Relaxed structures: Fm-3m Al(100) on P63/mmc MnSb(10-10)

6 cells of Al(100) on 2 of MnSb(10-10), with [011] along [0001]; the film is strained by +2.5% and −2.2% in the plane and +0.1% along its normal. The learned potential PET-MAD placed the film on the substrate, for up to three pairs of terminations. DFT then relaxed up to 6 Å on each side of the interface, with the rest of the substrate held and the rest of the film rigid, and the same atoms of each slab alone.

The interface (Al36Mn16Sb16), relaxed in r2SCAN+rVV10:
68
Lattice="0 5.7632 0 -8.2493 0 0 0 0 38.4" pbc="T T F"
Sb -4.125 1.441 6.748
Sb 0 1.441 6.748
Mn -6.187 0 7.939
Mn -2.062 0 7.939
Mn -6.187 2.882 7.939
Mn -2.062 2.882 7.939
Sb -4.125 4.322 9.13
Sb 0 4.322 9.13
Sb -6.187 1.441 10.32
Sb -2.062 1.441 10.32
Mn -4.125 0 11.511
Mn 0 0 11.511
Mn -4.125 2.882 11.511
Mn 0 2.882 11.511
Sb -6.187 4.322 12.702
Sb -2.062 4.322 12.702
Sb -4.125 1.441 13.893
Sb 0 1.441 13.893
Mn -6.192 2.897 15.048
Mn -2.052 0.012 15.112
Mn -2.055 2.889 15.087
Mn -6.191 5.761 15.064
Sb -4.122 4.314 16.248
Sb -8.246 4.271 16.304
Sb -6.244 1.504 17.383
Sb -2.037 1.509 17.502
Mn -4.144 0.054 18.54
Mn -8.231 5.74 18.58
Mn -4.117 2.897 18.689
Mn -0.042 2.718 19.111
Sb -6.155 4.409 19.769
Sb -2.107 4.567 19.85
Al -5.728 1.363 20.235
Al -0.007 0.708 21.168
Al -3.873 0.048 21.781
Al -4.069 2.892 21.751
Al -1.32 2.92 21.874
Al -6.88 2.986 21.973
Al -5.435 1.438 23.731
Al -5.426 4.439 23.746
Al -8.198 4.567 23.657
Al -8.188 1.491 23.836
Al -2.668 1.466 23.765
Al -2.667 4.408 23.795
Al -6.805 0.079 25.812
Al -4.063 0.091 25.819
Al -1.31 0.071 25.818
Al -4.063 2.944 25.761
Al -6.81 2.982 25.781
Al -1.302 2.973 25.807
Al -8.182 1.521 27.807
Al -5.433 1.521 27.807
Al -2.683 1.521 27.807
Al -8.182 4.403 27.807
Al -5.433 4.403 27.807
Al -2.683 4.403 27.807
Al -6.811 0.081 29.818
Al -4.061 0.081 29.818
Al -1.311 0.081 29.818
Al -6.811 2.962 29.818
Al -4.061 2.962 29.818
Al -1.311 2.962 29.818
Al -8.186 1.518 31.846
Al -5.436 1.518 31.846
Al -2.686 1.518 31.846
Al -8.186 4.4 31.846
Al -5.436 4.4 31.846
Al -2.686 4.4 31.846

The strained slab of Fm-3m Al(100) alone (Al36), relaxed in r2SCAN+rVV10:
36
Lattice="0 5.7632 0 -8.2493 0 0 0 0 24" pbc="T T F"
Al -6.764 2.849 6.953
Al -4.014 2.849 6.953
Al -1.264 2.849 6.953
Al -6.764 5.731 6.953
Al -4.014 5.731 6.953
Al -1.264 5.731 6.953
Al -8.138 1.409 8.975
Al -5.388 1.409 8.975
Al -2.639 1.409 8.975
Al -8.138 4.29 8.975
Al -5.388 4.29 8.975
Al -2.639 4.29 8.975
Al -6.763 2.849 11.003
Al -4.013 2.849 11.003
Al -1.263 2.849 11.003
Al -6.763 5.731 11.003
Al -4.013 5.731 11.003
Al -1.263 5.731 11.003
Al -8.137 1.409 13.008
Al -5.387 1.409 13.008
Al -2.637 1.409 13.008
Al -8.137 4.29 13.008
Al -5.387 4.29 13.008
Al -2.637 4.29 13.008
Al -6.765 2.85 15.02
Al -4.015 2.85 15.02
Al -1.266 2.85 15.02
Al -6.765 5.731 15.02
Al -4.015 5.731 15.02
Al -1.266 5.731 15.02
Al -8.14 1.406 17.048
Al -5.39 1.406 17.048
Al -2.641 1.406 17.048
Al -8.14 4.287 17.048
Al -5.39 4.287 17.048
Al -2.641 4.287 17.048
